Relaxed surfaces of WTi (Fd-3m)

Miller indices refer to the conventional cell with roughly a = 6.4 Å. A slab's termination, or an adsorbate's site, needn't be the most stable one. Unless it was free, the lattice is the bulk crystal's, which may come from another functional.

A (110) slab (14 Ti and 14 W atoms), relaxed in r2SCAN+rVV10:
28
Lattice="4.4815 0 0 0 6.3378 0 0 0 28.1846" pbc="T T F"
Ti 0 3.124 7.323
Ti 2.241 4.798 7.323
W 0 0.035 7.551
W 2.241 1.55 7.551
Ti 0 1.586 9.621
W 2.241 3.178 9.597
W 0 4.744 9.597
Ti 2.241 6.336 9.621
Ti 0 3.18 11.841
Ti 2.241 4.742 11.841
W 2.241 1.588 11.861
W 0 6.334 11.861
Ti 2.241 0.002 14.092
Ti 0 1.583 14.092
W 2.241 3.167 14.092
W 0 4.756 14.092
W 2.241 1.588 16.324
Ti 0 3.18 16.344
Ti 2.241 4.742 16.344
W 0 6.334 16.324
Ti 0 1.586 18.564
W 2.241 3.178 18.588
W 0 4.744 18.588
Ti 2.241 6.336 18.564
W 0 0.035 20.634
W 2.241 1.55 20.634
Ti 0 3.124 20.862
Ti 2.241 4.798 20.862

A (111) slab (8 Ti and 8 W atoms), relaxed in r2SCAN+rVV10:
16
Lattice="4.4815 0 0 -2.2408 3.8811 0 0 0 28.4618" pbc="T T F"
Ti 0 2.587 7.444
W 2.241 1.294 8.453
W 0 0 9.137
Ti 0 2.587 10.087
Ti 2.241 1.294 11.036
W 0 0 11.941
W 0 2.587 12.862
Ti 2.241 1.294 13.793
Ti 0 0 14.669
W 0 2.587 15.6
W 2.241 1.294 16.521
Ti 0 0 17.426
Ti 0 2.587 18.375
W 2.241 1.294 19.325
W 0 0 20.009
Ti 0 2.587 21.018

A (100) slab (10 Ti and 10 W atoms), relaxed in r2SCAN+rVV10:
20
Lattice="4.4815 0 0 0 4.4815 0 0 0 29.0001" pbc="T T F"
Ti 2.241 0 7.391
W 0 2.241 7.642
Ti 0 0 8.906
W 2.241 2.241 8.957
W 2.241 0 10.533
Ti 0 2.241 10.498
W 0 0 12.125
Ti 2.241 2.241 12.13
Ti 2.241 0 13.708
W 0 2.241 13.698
Ti 0 0 15.292
W 2.241 2.241 15.302
W 2.241 0 16.875
Ti 0 2.241 16.87
W 0 0 18.467
Ti 2.241 2.241 18.502
W 0 2.241 20.043
Ti 2.241 0 20.094
W 2.241 2.241 21.358
Ti 0 0 21.609

A (331) slab (16 Ti and 16 W atoms), relaxed in r2SCAN+rVV10:
32
Lattice="4.4815 0 0 2.2408 9.7673 0 0 0 26.0085" pbc="T T F"
Ti 4.481 3.166 7.514
W 2.241 1.506 7.991
W 4.481 0.092 8.256
Ti 4.481 8.255 8.41
Ti 2.241 6.59 8.721
W 4.481 5.146 9.302
W 2.24 3.619 9.54
Ti 4.481 2.072 9.949
Ti 2.241 0.53 10.312
W 2.241 8.717 10.619
W 4.481 7.201 10.96
Ti 2.241 5.661 11.346
Ti 4.482 4.107 11.745
W 2.241 2.571 12.125
W 4.481 1.014 12.498
Ti 4.481 9.224 12.819
Ti 2.241 7.74 13.189
W 4.482 6.183 13.511
W 2.241 4.626 13.884
Ti 4.481 3.09 14.263
Ti 2.241 1.536 14.662
W 2.241 9.763 15.048
W 4.481 8.247 15.39
Ti 2.241 6.667 15.697
Ti 4.482 5.125 16.059
W 2.241 3.578 16.469
W 4.482 2.051 16.707
Ti 2.241 0.607 17.288
Ti 2.241 8.709 17.598
W 4.482 7.105 17.753
W 2.241 5.691 18.018
Ti 4.482 4.031 18.494

A (210) slab (16 Ti and 16 W atoms), relaxed in r2SCAN+rVV10:
32
Lattice="6.3378 0 0 -3.1689 7.0859 0 0 0 25.3689" pbc="T T F"
Ti 1.577 2.239 7.498
W 4.751 2.059 7.728
Ti 3.201 0.044 8.007
W 0.023 0.077 8.196
Ti -1.616 4.975 8.644
W 1.628 5.054 8.86
W 3.149 2.844 9.536
Ti -0.009 2.872 9.509
W 1.587 0.711 10.189
Ti 4.754 0.716 10.22
W -0.005 5.682 10.873
Ti 3.178 5.67 10.884
W -1.591 3.563 11.636
Ti 1.579 3.562 11.633
W 0.007 1.414 12.361
Ti 3.145 1.423 12.355
Ti -1.56 6.371 13.014
W 1.578 6.38 13.008
Ti 0.006 4.233 13.736
W 3.175 4.231 13.733
W 1.589 2.112 14.495
Ti 4.744 2.125 14.485
Ti 3.168 7.079 15.149
W -0.002 7.084 15.18
W -1.564 4.951 15.833
Ti 1.593 4.922 15.86
W -0.044 2.741 16.509
Ti 3.2 2.82 16.725
W 4.73 0.632 17.173
Ti 1.552 0.665 17.362
W 3.171 5.736 17.641
Ti 0.008 5.556 17.871

A (310) slab (22 Ti and 22 W atoms), relaxed in r2SCAN+rVV10:
44
Lattice="6.3378 0 0 0 10.021 0 0 0 24.761" pbc="T T F"
Ti 3.173 0.156 7.435
Ti 4.749 5.166 7.435
W 1.572 4.998 7.693
W 0.013 10.009 7.693
Ti 6.337 3.008 8.222
Ti 1.586 8.019 8.222
W 3.223 3.112 8.43
W 4.699 8.122 8.43
W 1.608 1 9.382
Ti 4.774 1.012 9.37
Ti 3.149 6.022 9.37
W 6.314 6.011 9.382
W 4.749 4.013 10.346
W 3.173 9.024 10.346
Ti 1.57 4.008 10.351
Ti 0.015 9.018 10.351
W 0.008 2.013 11.395
Ti 3.177 2.021 11.387
W 1.576 7.024 11.395
Ti 4.746 7.032 11.387
Ti 1.617 0 12.38
W 4.759 0 12.38
W 3.163 5.01 12.38
Ti 6.305 5.01 12.38
W 1.576 2.997 13.366
Ti 4.746 2.989 13.374
W 0.008 8.008 13.366
Ti 3.177 8 13.374
Ti 0.015 1.003 14.41
W 3.173 0.997 14.415
Ti 1.57 6.013 14.41
W 4.749 6.008 14.415
Ti 3.149 3.999 15.391
W 6.314 4.01 15.379
W 1.608 9.021 15.379
Ti 4.774 9.009 15.391
W 4.699 1.899 16.331
W 3.223 6.909 16.331
Ti 1.586 2.002 16.539
Ti 6.337 7.013 16.539
W 0.013 0.012 17.068
W 1.572 5.023 17.068
Ti 4.749 4.855 17.326
Ti 3.173 9.865 17.326
